Relaxed point defects in SrBaTeSe (R3m)

Each is one defect in a periodic cell, named by the atoms that it adds and removes. Nearby atoms may have rearranged, and its site needn't be the most stable one. Unless it was free, the lattice is the bulk crystal's, which may come from another functional.

Se in place of one Ba atom (Ba11Se13Sr12Te12, charge -4), relaxed in r2SCAN+rVV10:
48
Lattice="-9.3636 2.703 -7.685 -2.3409 -9.4607 -7.685 -11.7045 1.3515 7.685" pbc="T T T"
Ba -11.687 -4.043 -11.308
Se -11.696 -6.789 -9.474
Se -7.096 -6.765 -9.456
Se -14.024 -2.662 -9.52
Se -9.287 -2.661 -9.528
Sr -18.746 -5.39 -7.772
Sr -11.671 -1.257 -7.816
Sr -14.051 -5.411 -7.739
Sr -9.402 -5.431 -7.734
Sr -4.844 -5.35 -7.596
Sr -16.203 -1.298 -7.608
Te -11.718 -3.912 -6.248
Te -9.358 -8.119 -5.827
Te -21.061 -4.099 -5.754
Te -4.701 -8.138 -5.676
Te -16.347 -4.093 -5.745
Te -7.125 -4.035 -5.735
Te -9.38 -0.053 -5.749
Te -13.96 -0.005 -5.698
Ba -18.673 -2.716 -3.665
Ba -4.718 -2.705 -3.663
Ba -16.432 1.398 -3.652
Ba -16.296 -6.753 -3.64
Ba -7.133 -6.772 -3.614
Ba -13.856 -3.023 -3.596
Ba -9.594 -3.017 -3.577
Ba -11.691 1.307 -3.601
Ba -7.043 1.276 -3.644
Se -11.728 -5.146 -3.035
Se -2.353 -1.343 -1.788
Se -14.072 2.661 -1.751
Se -16.395 -1.358 -1.731
Se -6.995 -1.362 -1.722
Se -11.696 -1.262 -1.668
Se -18.724 2.566 -1.644
Se -14.595 -5.485 -1.38
Se -8.836 -5.452 -1.388
Sr -11.712 -4.252 -0.249
Sr -18.739 -0.016 -0.023
Sr -14.033 -0.025 -0.033
Sr -9.363 0.009 0.005
Sr -4.676 0.012 0.002
Te -11.72 1.367 1.842
Te -14.027 -2.713 1.92
Te -9.366 -2.73 1.879
Te -16.384 1.347 1.91
Ba -11.62 -1.239 3.992
Sr -11.689 1.352 7.63

Se in place of one Ba atom (Ba11Se13Sr12Te12, charge +1, atomic moments summing to 0.6 μB), relaxed in r2SCAN+rVV10:
48
Lattice="-9.3636 2.703 -7.685 -2.3409 -9.4607 -7.685 -11.7045 1.3515 7.685" pbc="T T T"
Ba -11.715 -4.045 -11.317
Se -7.035 -6.774 -9.371
Se -14.014 -2.684 -9.363
Se -9.38 -2.71 -9.37
Se -11.7 -6.758 -9.346
Sr -14.105 -5.372 -7.77
Sr -9.302 -5.374 -7.784
Sr -18.785 -5.373 -7.722
Sr -11.709 -1.266 -7.74
Sr -4.678 -5.407 -7.618
Sr -16.383 -1.352 -7.628
Sr -7.019 -1.351 -7.619
Te -9.43 -8.05 -5.714
Te -4.764 -8.116 -5.709
Te -11.685 -4.155 -5.711
Te -21.076 -4.064 -5.716
Te -16.354 -4.08 -5.739
Te -7.071 -4.082 -5.714
Te -9.408 -0.072 -5.71
Te -14.046 -0.004 -5.704
Se -11.703 -6.763 -5.014
Ba -18.726 -2.705 -3.626
Ba -4.667 -2.699 -3.637
Ba -11.71 1.345 -3.593
Ba -7.017 1.332 -3.631
Ba -16.344 -6.696 -3.52
Ba -7.058 -6.713 -3.493
Ba -14.077 -2.767 -3.509
Ba -9.34 -2.762 -3.49
Ba -16.454 1.353 -3.509
Se -16.411 -1.369 -1.688
Se -11.719 -1.354 -1.685
Se -6.986 -1.339 -1.68
Se -2.323 -1.345 -1.711
Se -14.051 2.687 -1.686
Se -14.131 -5.364 -1.605
Se -9.278 -5.361 -1.612
Se -18.73 2.604 -1.605
Sr -9.359 -0.072 -0.085
Sr -4.607 -0.053 -0.054
Sr -14.121 -0.046 -0.066
Sr -13.992 -8.081 -0.024
Sr -11.701 -4.128 -0.037
Te -9.368 -2.665 1.948
Te -13.976 -2.64 1.958
Te -16.296 1.373 1.961
Te -11.628 1.392 1.963
Ba -11.628 -1.349 4.166

Se in place of one Ba atom (Ba11Se13Sr12Te12, charge -1, atomic moments summing to 0.6 μB), loosely relaxed in r2SCAN+rVV10:
48
Lattice="-9.3636 2.703 -7.685 -2.3409 -9.4607 -7.685 -11.7045 1.3515 7.685" pbc="T T T"
Ba -11.693 -4.051 -11.338
Se -6.971 -6.764 -9.462
Se -11.688 -6.752 -9.44
Se -14.008 -2.737 -9.401
Se -9.38 -2.739 -9.39
Sr -18.764 -5.415 -7.756
Sr -14.084 -5.479 -7.72
Sr -9.312 -5.497 -7.731
Sr -4.74 -5.344 -7.663
Sr -7.028 -1.377 -7.677
Sr -16.321 -1.35 -7.673
Sr -11.7 -1.329 -7.715
Te -9.339 -8.113 -5.821
Te -4.641 -8.107 -5.814
Te -11.697 -4.153 -5.821
Te -21.061 -4.066 -5.786
Te -16.357 -4.069 -5.757
Te -14.017 0.027 -5.76
Te -7.067 -4.067 -5.74
Te -9.38 -0.079 -5.714
Ba -16.278 -6.791 -3.688
Ba -18.721 -2.703 -3.654
Ba -7.095 -6.79 -3.643
Ba -4.671 -2.733 -3.639
Ba -14.058 -2.638 -3.609
Ba -7.009 1.319 -3.638
Ba -16.458 1.445 -3.646
Ba -11.694 1.369 -3.629
Ba -9.443 -2.819 -3.54
Se -12.238 -5.265 -3.333
Se -7.01 -1.379 -1.75
Se -14.06 2.686 -1.751
Se -2.318 -1.381 -1.736
Se -16.403 -1.346 -1.726
Se -11.701 -1.295 -1.719
Se -14.14 -5.454 -1.559
Se -9.173 -5.404 -1.595
Se -18.729 2.563 -1.625
Sr -11.644 -4.091 -0.129
Sr -14.028 0.008 -0.006
Sr -9.344 0.03 0.011
Sr -4.672 0.011 -0.033
Sr -20.996 3.937 -0.022
Te -14.01 -2.72 1.889
Te -9.355 -2.723 1.885
Te -16.368 1.343 1.935
Te -11.683 1.336 1.867
Ba -11.63 -1.289 4.026

Se in place of one Ba atom (Ba11Se13Sr12Te12, charge -3, atomic moments summing to 0.6 μB), relaxed in r2SCAN+rVV10:
48
Lattice="-9.3636 2.703 -7.685 -2.3409 -9.4607 -7.685 -11.7045 1.3515 7.685" pbc="T T T"
Ba -11.69 -4.045 -11.319
Se -11.684 -6.779 -9.457
Se -7.028 -6.766 -9.455
Se -14.02 -2.694 -9.459
Se -9.313 -2.683 -9.477
Sr -11.674 -1.27 -7.775
Sr -18.749 -5.41 -7.749
Sr -14.044 -5.439 -7.717
Sr -9.351 -5.449 -7.736
Sr -7.023 -1.365 -7.681
Sr -4.792 -5.366 -7.595
Sr -16.269 -1.321 -7.64
Te -11.68 -3.952 -6.125
Te -9.356 -8.112 -5.825
Te -21.054 -4.081 -5.765
Te -16.356 -4.088 -5.758
Te -4.706 -8.142 -5.686
Te -7.096 -4.05 -5.718
Te -9.375 -0.063 -5.72
Te -13.993 0.009 -5.726
Ba -18.695 -2.707 -3.659
Ba -7.126 -6.783 -3.608
Ba -16.203 -6.739 -3.625
Ba -9.57 -2.974 -3.577
Ba -13.973 -2.858 -3.61
Ba -4.689 -2.716 -3.647
Ba -11.696 1.32 -3.596
Ba -7.015 1.293 -3.637
Ba -16.458 1.413 -3.649
Se -11.953 -5.161 -3.401
Se -2.331 -1.345 -1.761
Se -16.401 -1.356 -1.719
Se -7.008 -1.378 -1.739
Se -11.704 -1.299 -1.69
Se -14.069 2.668 -1.74
Se -18.73 2.578 -1.619
Se -9.004 -5.429 -1.459
Se -14.415 -5.45 -1.351
Sr -11.717 -4.24 -0.308
Sr -14.033 -0.024 -0.014
Sr -9.352 -0.002 0.001
Sr -4.679 0.012 -0.011
Sr -21.048 4.029 -0.011
Te -11.697 1.34 1.836
Te -14.006 -2.714 1.921
Te -9.38 -2.743 1.868
Te -16.35 1.353 1.945
Ba -11.616 -1.261 4.007

Se in place of one Sr atom (Ba12Se13Sr11Te12, charge +2), loosely relaxed in r2SCAN+rVV10:
48
Lattice="-9.3636 2.703 -7.685 -2.3409 -9.4607 -7.685 -11.7045 1.3515 7.685" pbc="T T T"
Se -11.75 -6.758 -15.041
Ba -11.711 -4.019 -11.234
Se -11.717 -6.753 -9.407
Se -7.045 -6.744 -9.381
Se -14.075 -2.725 -9.408
Se -9.372 -2.709 -9.382
Sr -18.704 -5.465 -7.727
Sr -9.372 -5.397 -7.659
Sr -11.781 -1.36 -7.726
Sr -14.054 -5.4 -7.641
Sr -16.409 -1.354 -7.641
Te -4.401 -8.275 -6.014
Te -21.387 -4.228 -6.041
Te -9.377 0.355 -6.024
Te -9.32 -8.099 -5.742
Te -16.469 -4.069 -5.736
Te -11.683 -4.002 -5.734
Te -7.021 -4.039 -5.74
Te -14.041 0.012 -5.746
Ba -11.749 -6.776 -3.558
Ba -7.062 -6.731 -3.568
Ba -18.723 -2.69 -3.554
Ba -14.065 -2.71 -3.628
Ba -9.37 -2.737 -3.565
Ba -4.683 -2.691 -3.601
Ba -7.007 1.346 -3.55
Ba -16.409 1.355 -3.63
Ba -16.361 -6.771 -3.548
Ba -11.746 1.338 -3.544
Se -9.362 -5.397 -1.71
Se -16.397 -1.348 -1.725
Se -11.7 -1.334 -1.731
Se -7.066 -1.348 -1.723
Se -18.725 2.707 -1.654
Se -14.033 2.715 -1.731
Se -14.053 -5.402 -1.646
Se -2.338 -1.336 -1.613
Sr -16.362 -3.992 -0.036
Sr -11.754 -3.989 -0.039
Sr -18.671 0.01 -0.039
Sr -14.047 0.011 0.034
Sr -9.374 0.007 0.041
Sr -4.739 -0.046 -0.04
Te -9.428 -2.748 1.948
Te -11.704 1.361 1.943
Te -14.051 -2.706 1.963
Te -16.406 1.364 1.959
Ba -11.714 -1.302 4.141

Se in place of one Sr atom (Ba12Se13Sr11Te12, charge -2), relaxed in r2SCAN+rVV10:
48
Lattice="-9.3636 2.703 -7.685 -2.3409 -9.4607 -7.685 -11.7045 1.3515 7.685" pbc="T T T"
Ba -11.699 -4.072 -11.358
Se -11.679 -6.737 -9.389
Se -7.007 -6.741 -9.369
Se -14.03 -2.699 -9.383
Se -9.353 -2.701 -9.387
Sr -14.025 -5.393 -7.673
Sr -9.385 -5.391 -7.691
Sr -16.347 -1.368 -7.664
Sr -11.602 -1.318 -7.65
Sr -18.719 -5.397 -7.616
Te -7.074 -4.06 -5.798
Te -13.997 0.05 -5.804
Te -4.727 -8.062 -5.725
Te -9.458 -8.039 -5.7
Te -16.335 -4.078 -5.705
Te -11.704 -4.078 -5.729
Te -21.018 -4.019 -5.709
Te -9.33 -0.064 -5.634
Ba -4.811 -2.763 -3.705
Ba -11.645 1.398 -3.66
Ba -7.008 1.376 -3.653
Ba -7.046 -6.756 -3.593
Ba -18.684 -2.697 -3.587
Ba -9.39 -2.728 -3.567
Ba -14.021 -2.591 -3.637
Ba -16.31 1.358 -3.632
Ba -16.215 -6.806 -3.408
Ba -11.854 -6.804 -3.409
Se -9.364 -5.411 -1.656
Se -14.011 -5.064 -1.741
Se -2.756 -1.456 -1.746
Se -7.018 -1.35 -1.682
Se -16.37 -1.297 -1.673
Se -11.683 -1.297 -1.68
Se -18.45 2.646 -1.74
Se -13.995 2.718 -1.692
Sr -16.346 -4.056 0.016
Sr -11.72 -4.059 0.045
Sr -14.027 0.033 0.01
Sr -9.356 0.017 -0.001
Sr -18.741 0.107 0.027
Sr -4.753 0.115 0.091
Te -9.297 -2.695 1.92
Te -11.689 1.361 1.913
Te -14.051 -2.662 1.957
Te -16.308 1.369 1.999
Ba -11.647 -1.38 4.048
Se -12.175 0.569 6.36

Se in place of one Sr atom (Ba12Se13Sr11Te12, charge -4), loosely relaxed in r2SCAN+rVV10:
48
Lattice="-9.3636 2.703 -7.685 -2.3409 -9.4607 -7.685 -11.7045 1.3515 7.685" pbc="T T T"
Ba -11.699 -4.051 -11.365
Se -11.684 -6.747 -9.422
Se -7.051 -6.74 -9.362
Se -14.105 -2.792 -9.39
Se -9.361 -2.733 -9.363
Sr -14.045 -5.429 -7.67
Sr -9.412 -5.432 -7.693
Sr -16.394 -1.355 -7.659
Sr -11.698 -1.371 -7.699
Sr -18.703 -5.451 -7.612
Te -7.129 -4.115 -5.797
Te -13.988 0.033 -5.831
Te -9.442 -8.091 -5.731
Te -4.738 -8.051 -5.723
Te -16.351 -4.078 -5.705
Te -11.729 -4.134 -5.726
Te -21.01 -4.022 -5.699
Te -9.342 -0.078 -5.721
Ba -4.861 -2.805 -3.693
Ba -14.022 -2.561 -3.695
Ba -16.251 1.301 -3.696
Ba -11.634 1.394 -3.707
Ba -7.017 1.354 -3.681
Ba -7.097 -6.796 -3.599
Ba -18.702 -2.688 -3.575
Ba -9.433 -2.746 -3.598
Ba -16.216 -6.852 -3.318
Ba -11.887 -6.863 -3.287
Se -14.006 -4.778 -1.696
Se -2.919 -1.682 -1.723
Se -7.132 -1.356 -1.704
Se -16.365 -1.337 -1.686
Se -11.674 -1.262 -1.713
Se -18.16 2.425 -1.694
Se -13.953 2.687 -1.713
Se -9.355 -5.4 -1.619
Sr -16.325 -4.027 0.029
Sr -18.672 0.042 0.031
Sr -14.028 0.012 0.009
Sr -9.385 0.013 0.016
Sr -4.699 0.016 -0.013
Sr -11.733 -4.012 0.072
Te -11.704 1.353 1.875
Te -9.365 -2.66 1.98
Te -14.019 -2.623 2.026
Te -16.3 1.335 2.03
Ba -11.701 -1.156 4.363
Se -11.731 1.333 6.086

Se in place of one Sr atom (Ba12Se13Sr11Te12, charge +1, atomic moments summing to 0.6 μB), relaxed in r2SCAN+rVV10:
48
Lattice="-9.3636 2.703 -7.685 -2.3409 -9.4607 -7.685 -11.7045 1.3515 7.685" pbc="T T T"
Se -11.715 -6.748 -14.144
Ba -11.711 -4.004 -11.232
Se -11.716 -6.754 -9.431
Se -7.024 -6.75 -9.386
Se -14.102 -2.737 -9.418
Se -9.366 -2.693 -9.389
Sr -18.706 -5.498 -7.775
Sr -11.796 -1.343 -7.796
Sr -14.066 -5.401 -7.662
Sr -9.38 -5.404 -7.692
Sr -16.426 -1.362 -7.659
Te -4.657 -8.127 -5.853
Te -21.123 -4.074 -5.85
Te -9.372 0.063 -5.861
Te -9.329 -8.096 -5.784
Te -16.478 -4.081 -5.761
Te -7.047 -4.051 -5.803
Te -11.685 -4.013 -5.784
Te -14.012 0.027 -5.807
Ba -14.057 -2.681 -3.694
Ba -4.723 -2.715 -3.659
Ba -16.382 1.347 -3.695
Ba -7.092 -6.733 -3.581
Ba -9.389 -2.753 -3.582
Ba -11.736 1.344 -3.565
Ba -16.33 -6.792 -3.517
Ba -11.773 -6.787 -3.538
Ba -18.7 -2.678 -3.55
Ba -6.989 1.338 -3.546
Se -14.049 -5.238 -1.771
Se -2.496 -1.429 -1.762
Se -18.593 2.635 -1.772
Se -9.386 -5.405 -1.702
Se -7.091 -1.367 -1.735
Se -16.366 -1.329 -1.746
Se -11.707 -1.312 -1.742
Se -14.021 2.699 -1.742
Sr -16.319 -3.975 -0.091
Sr -11.785 -3.974 -0.09
Sr -4.73 -0.068 -0.108
Sr -18.632 0.035 -0.095
Sr -14.045 0.011 0.015
Sr -9.379 -0.004 0.022
Te -9.446 -2.753 1.925
Te -14.042 -2.712 1.947
Te -16.402 1.375 1.944
Te -11.706 1.361 1.92
Ba -11.717 -1.269 4.168

Se in place of one Sr atom (Ba12Se13Sr11Te12, charge -1, atomic moments summing to 0.6 μB), relaxed in r2SCAN+rVV10:
48
Lattice="-9.3636 2.703 -7.685 -2.3409 -9.4607 -7.685 -11.7045 1.3515 7.685" pbc="T T T"
Ba -11.7 -4.08 -11.355
Se -7.012 -6.76 -9.378
Se -11.686 -6.741 -9.381
Se -14.022 -2.683 -9.373
Se -9.36 -2.685 -9.381
Sr -14.034 -5.401 -7.685
Sr -9.372 -5.399 -7.683
Sr -4.667 -5.426 -7.652
Sr -16.369 -1.352 -7.676
Sr -18.733 -5.376 -7.607
Sr -11.646 -1.414 -7.598
Sr -7.044 -1.323 -7.623
Te -7.046 -4.064 -5.754
Te -14.028 0.033 -5.782
Te -9.429 -8.069 -5.705
Te -4.716 -8.079 -5.727
Te -16.345 -4.053 -5.73
Te -11.711 -4.103 -5.714
Te -21.039 -4.031 -5.722
Te -9.361 -0.049 -5.698
Ba -4.75 -2.737 -3.658
Ba -11.657 1.39 -3.655
Ba -7.036 1.375 -3.667
Ba -7.035 -6.761 -3.586
Ba -18.711 -2.703 -3.593
Ba -9.379 -2.709 -3.575
Ba -14.034 -2.616 -3.614
Ba -16.338 1.345 -3.616
Ba -16.276 -6.755 -3.535
Ba -11.812 -6.78 -3.497
Se -9.376 -5.414 -1.669
Se -14.034 -5.171 -1.739
Se -2.495 -1.429 -1.66
Se -16.383 -1.316 -1.673
Se -11.692 -1.324 -1.683
Se -6.989 -1.34 -1.686
Se -18.592 2.647 -1.706
Se -14.042 2.714 -1.685
Sr -11.712 -4.072 0.048
Sr -14.035 0.018 0.003
Sr -9.353 0.014 -0.008
Sr -4.727 0.103 0.093
Te -9.326 -2.686 1.93
Te -11.695 1.353 1.893
Te -14.047 -2.667 1.956
Te -16.332 1.359 1.977
Ba -11.665 -1.351 4.04
Se -11.977 0.891 6.36

Se in place of one Sr atom (Ba12Se13Sr11Te12, charge -3, atomic moments summing to 0.6 μB), relaxed in r2SCAN+rVV10:
48
Lattice="-9.3636 2.703 -7.685 -2.3409 -9.4607 -7.685 -11.7045 1.3515 7.685" pbc="T T T"
Ba -11.696 -4.057 -11.362
Se -11.681 -6.744 -9.41
Se -7.031 -6.74 -9.367
Se -14.078 -2.751 -9.385
Se -9.352 -2.717 -9.367
Sr -14.034 -5.415 -7.674
Sr -9.397 -5.423 -7.684
Sr -16.389 -1.352 -7.667
Sr -11.666 -1.374 -7.677
Sr -18.706 -5.433 -7.619
Te -7.092 -4.094 -5.797
Te -13.985 0.035 -5.835
Te -9.445 -8.075 -5.715
Te -4.735 -8.054 -5.712
Te -16.346 -4.06 -5.718
Te -11.72 -4.137 -5.71
Te -21.015 -4.025 -5.714
Te -9.344 -0.076 -5.709
Ba -4.821 -2.78 -3.686
Ba -14.015 -2.569 -3.675
Ba -16.257 1.314 -3.676
Ba -11.635 1.394 -3.692
Ba -7.02 1.361 -3.678
Ba -7.083 -6.783 -3.593
Ba -18.701 -2.688 -3.584
Ba -9.415 -2.743 -3.592
Ba -16.254 -6.802 -3.401
Ba -11.937 -6.891 -3.293
Se -2.78 -1.6 -1.758
Se -13.985 -4.908 -1.731
Se -7.083 -1.353 -1.7
Se -16.357 -1.333 -1.68
Se -11.676 -1.276 -1.699
Se -18.263 2.51 -1.73
Se -13.965 2.692 -1.699
Se -9.379 -5.414 -1.641
Sr -16.318 -4.051 0.028
Sr -14.023 0.015 0.012
Sr -9.367 0.015 0.012
Sr -4.686 0.047 0.01
Sr -18.69 0.062 0.029
Sr -11.719 -4.024 0.065
Te -11.702 1.353 1.893
Te -9.348 -2.667 1.968
Te -14.015 -2.635 2.003
Te -16.308 1.345 2.007
Ba -11.677 -1.219 4.277
Se -12.033 1.148 6.268

Te in place of one Ba atom (Ba11Se12Sr12Te13, charge +2), relaxed in r2SCAN+rVV10:
48
Lattice="-9.3636 2.703 -7.685 -2.3409 -9.4607 -7.685 -11.7045 1.3515 7.685" pbc="T T T"
Ba -11.703 -4.06 -11.316
Se -11.693 -6.755 -9.37
Se -7.031 -6.779 -9.359
Se -14.026 -2.703 -9.357
Se -9.381 -2.703 -9.358
Sr -18.75 -5.39 -7.719
Sr -14.054 -5.401 -7.703
Sr -9.351 -5.401 -7.71
Sr -4.719 -5.388 -7.666
Sr -7.023 -1.403 -7.665
Sr -16.34 -1.327 -7.657
Sr -11.706 -1.307 -7.711
Te -4.7 -8.098 -5.788
Te -21.082 -4.065 -5.771
Te -16.39 -4.046 -5.784
Te -9.362 -0.032 -5.792
Te -7.041 -4.072 -5.741
Te -14.031 0.007 -5.746
Te -9.606 -7.957 -5.527
Te -11.691 -4.339 -5.53
Te -11.699 -6.763 -3.746
Ba -7 -6.764 -3.574
Ba -16.408 -6.742 -3.613
Ba -18.749 -2.719 -3.635
Ba -14.053 -2.71 -3.598
Ba -9.351 -2.688 -3.575
Ba -4.679 -2.704 -3.636
Ba -16.393 1.342 -3.597
Ba -7.025 1.349 -3.632
Ba -11.681 1.361 -3.617
Se -13.834 -5.541 -1.906
Se -9.585 -5.537 -1.913
Se -18.736 2.96 -1.913
Se -16.397 -1.362 -1.71
Se -2.346 -1.359 -1.719
Se -11.712 -1.323 -1.684
Se -7.009 -1.34 -1.672
Se -14.021 2.674 -1.683
Sr -14.025 -8.099 -0.04
Sr -11.701 -4.087 -0.034
Sr -14.081 -0.024 -0.04
Sr -9.361 -0.015 -0.02
Sr -4.637 -0.029 -0.027
Te -14.027 -2.692 1.891
Te -9.355 -2.713 1.902
Te -16.369 1.358 1.888
Te -11.449 1.495 2.164
Ba -11.7 -1.382 4.072

Te in place of one Ba atom (Ba11Se12Sr12Te13, charge -2), loosely relaxed in r2SCAN+rVV10:
48
Lattice="-9.3636 2.703 -7.685 -2.3409 -9.4607 -7.685 -11.7045 1.3515 7.685" pbc="T T T"
Ba -11.733 -3.995 -11.299
Se -9.331 -2.654 -9.45
Se -11.706 -6.728 -9.44
Se -7.018 -6.736 -9.421
Se -14.08 -2.682 -9.436
Sr -18.816 -5.336 -7.826
Sr -14.038 -5.381 -7.694
Sr -9.392 -5.338 -7.731
Sr -11.663 -1.351 -7.729
Sr -2.462 -9.332 -7.617
Sr -4.695 -5.391 -7.64
Sr -7.028 -1.468 -7.597
Te -9.341 -8.061 -5.966
Te -16.414 -4.04 -5.797
Te -11.696 -4.036 -5.83
Te -13.968 -0.01 -5.783
Te -4.796 -8.059 -5.655
Te -7.049 -4.104 -5.699
Te -21.096 -4.018 -5.735
Te -9.386 0.009 -5.72
Ba -16.287 -6.723 -3.652
Ba -13.999 -2.834 -3.643
Ba -9.434 -2.763 -3.606
Ba -18.727 -2.695 -3.645
Ba -4.68 -2.684 -3.622
Ba -16.309 1.241 -3.648
Ba -11.706 1.362 -3.587
Ba -7.019 1.363 -3.628
Ba -7.308 -6.794 -3.541
Te -11.018 -8.196 -3.406
Se -16.401 -1.397 -1.703
Se -11.743 -1.361 -1.733
Se -7.025 -1.317 -1.734
Se -2.338 -1.309 -1.729
Se -14.045 2.677 -1.714
Se -14.178 -5.337 -1.592
Se -9.261 -5.203 -1.542
Se -18.958 2.581 -1.211
Sr -11.728 -4.079 -0.046
Sr -6.982 -4.003 0.009
Sr -14.075 -0.002 -0.01
Sr -9.414 0.023 0.004
Sr -4.661 0.003 -0.039
Te -11.793 1.392 1.782
Te -9.365 -2.698 1.918
Te -16.387 1.388 1.926
Te -14.006 -2.652 1.975
Ba -11.53 -1.126 4.048

Te in place of one Ba atom (Ba11Se12Sr12Te13, charge -4), loosely relaxed in r2SCAN+rVV10:
48
Lattice="-9.3636 2.703 -7.685 -2.3409 -9.4607 -7.685 -11.7045 1.3515 7.685" pbc="T T T"
Ba -11.718 -4.043 -11.33
Se -11.708 -6.771 -9.441
Se -7.057 -6.747 -9.443
Se -9.365 -2.761 -9.443
Se -13.993 -2.694 -9.429
Sr -18.947 -5.287 -7.963
Sr -9.425 -5.45 -7.703
Sr -14.054 -5.409 -7.698
Sr -11.644 -1.337 -7.713
Sr -4.858 -5.332 -7.56
Sr -7.032 -1.577 -7.554
Sr -16.153 -1.229 -7.551
Te -9.339 -8.161 -5.924
Te -11.725 -4.019 -5.91
Te -16.412 -4.074 -5.799
Te -4.682 -8.125 -5.723
Te -21.066 -4.065 -5.702
Te -13.944 0.047 -5.654
Te -9.362 -0.014 -5.722
Te -7.135 -4.145 -5.63
Ba -16.228 -6.751 -3.663
Ba -7.243 -6.819 -3.571
Ba -13.992 -2.884 -3.617
Ba -9.5 -2.874 -3.573
Ba -18.695 -2.691 -3.639
Ba -4.685 -2.718 -3.629
Ba -7.008 1.318 -3.644
Ba -11.68 1.354 -3.589
Ba -16.514 1.482 -3.612
Te -11.646 -6.754 -2.597
Se -2.319 -1.352 -1.756
Se -16.389 -1.367 -1.738
Se -11.733 -1.391 -1.736
Se -6.977 -1.328 -1.749
Se -14.083 2.679 -1.731
Se -14.556 -5.163 -1.517
Se -8.822 -5.103 -1.473
Se -18.772 2.101 -1.506
Sr -13.795 -7.983 -0.327
Sr -11.698 -4.334 -0.289
Sr -14.086 -0.038 -0.044
Sr -9.362 -0.024 -0.017
Sr -4.628 0.025 -0.029
Te -11.744 1.316 1.741
Te -14.017 -2.712 1.928
Te -9.378 -2.725 1.885
Te -16.372 1.361 1.927
Ba -11.609 -1.234 4.021

Te in place of one Ba atom (Ba11Se12Sr12Te13, charge +1, atomic moments summing to 0.6 μB), relaxed in r2SCAN+rVV10:
48
Lattice="-9.3636 2.703 -7.685 -2.3409 -9.4607 -7.685 -11.7045 1.3515 7.685" pbc="T T T"
Ba -11.705 -4.055 -11.319
Se -11.702 -6.754 -9.384
Se -7.025 -6.77 -9.405
Se -14.028 -2.717 -9.363
Se -9.383 -2.712 -9.356
Sr -18.769 -5.399 -7.727
Sr -14.064 -5.415 -7.715
Sr -9.311 -5.442 -7.725
Sr -16.355 -1.346 -7.675
Sr -11.697 -1.287 -7.733
Sr -4.723 -5.38 -7.645
Te -9.323 -8.127 -5.811
Te -21.072 -4.065 -5.756
Te -16.389 -4.055 -5.793
Te -14.022 -0.054 -5.75
Te -9.38 -0.019 -5.779
Te -4.694 -8.104 -5.748
Te -7.061 -4.036 -5.736
Te -11.669 -4.396 -5.521
Te -11.666 -6.726 -3.801
Ba -7.051 -6.765 -3.621
Ba -16.358 -6.724 -3.581
Ba -18.733 -2.71 -3.629
Ba -14.077 -2.744 -3.556
Ba -9.36 -2.685 -3.567
Ba -4.679 -2.703 -3.636
Ba -7.02 1.343 -3.633
Ba -16.408 1.381 -3.643
Ba -11.701 1.354 -3.622
Se -9.577 -5.512 -1.887
Se -18.733 2.825 -1.805
Se -7.005 -1.372 -1.709
Se -2.328 -1.365 -1.729
Se -16.404 -1.315 -1.712
Se -11.72 -1.323 -1.679
Se -14.032 2.681 -1.688
Se -14.171 -5.339 -1.621
Sr -14.034 -8.052 -0.047
Sr -11.766 -4.095 -0.037
Sr -18.726 0.013 0.005
Sr -14.088 -0.015 -0.035
Sr -9.32 -0.022 -0.026
Sr -4.629 -0.028 -0.023
Te -14.022 -2.656 1.933
Te -9.371 -2.73 1.884
Te -16.347 1.37 1.917
Te -11.399 1.492 2.154
Ba -11.672 -1.368 4.085

Te in place of one Ba atom (Ba11Se12Sr12Te13, charge -1, atomic moments summing to 0.6 μB), loosely relaxed in r2SCAN+rVV10:
48
Lattice="-9.3636 2.703 -7.685 -2.3409 -9.4607 -7.685 -11.7045 1.3515 7.685" pbc="T T T"
Ba -11.741 -4.028 -11.306
Se -7.054 -6.755 -9.392
Se -11.711 -6.745 -9.431
Se -14.076 -2.69 -9.414
Se -9.357 -2.655 -9.445
Sr -18.737 -5.359 -7.75
Sr -2.424 -9.359 -7.666
Sr -14.024 -5.409 -7.663
Sr -4.712 -5.407 -7.662
Sr -9.417 -5.313 -7.741
Sr -11.701 -1.361 -7.695
Sr -7.023 -1.443 -7.628
Te -9.381 -8.059 -5.918
Te -11.704 -4.056 -5.801
Te -21.088 -4.043 -5.757
Te -16.404 -4.041 -5.776
Te -9.368 0.015 -5.768
Te -4.775 -8.088 -5.693
Te -7.063 -4.1 -5.721
Te -14.018 0.004 -5.739
Ba -16.302 -6.734 -3.638
Ba -14.009 -2.822 -3.626
Ba -9.435 -2.754 -3.619
Ba -18.735 -2.699 -3.636
Ba -4.71 -2.695 -3.62
Ba -16.346 1.305 -3.598
Ba -11.702 1.347 -3.604
Ba -7.025 1.354 -3.629
Ba -7.175 -6.778 -3.524
Te -10.856 -7.821 -3.413
Se -16.404 -1.37 -1.71
Se -11.742 -1.366 -1.731
Se -7.038 -1.317 -1.707
Se -2.359 -1.333 -1.72
Se -14.025 2.672 -1.699
Se -14.168 -5.354 -1.607
Se -9.279 -5.243 -1.556
Se -18.871 2.608 -1.463
Sr -11.746 -4.083 -0.042
Sr -6.991 -4.002 0.031
Sr -14.054 -0.003 0.005
Sr -9.451 0.002 -0.029
Sr -4.646 -0.024 -0.038
Te -9.369 -2.67 1.943
Te -16.392 1.372 1.92
Te -11.739 1.364 1.861
Te -14.053 -2.689 1.953
Ba -11.684 -1.237 4.025
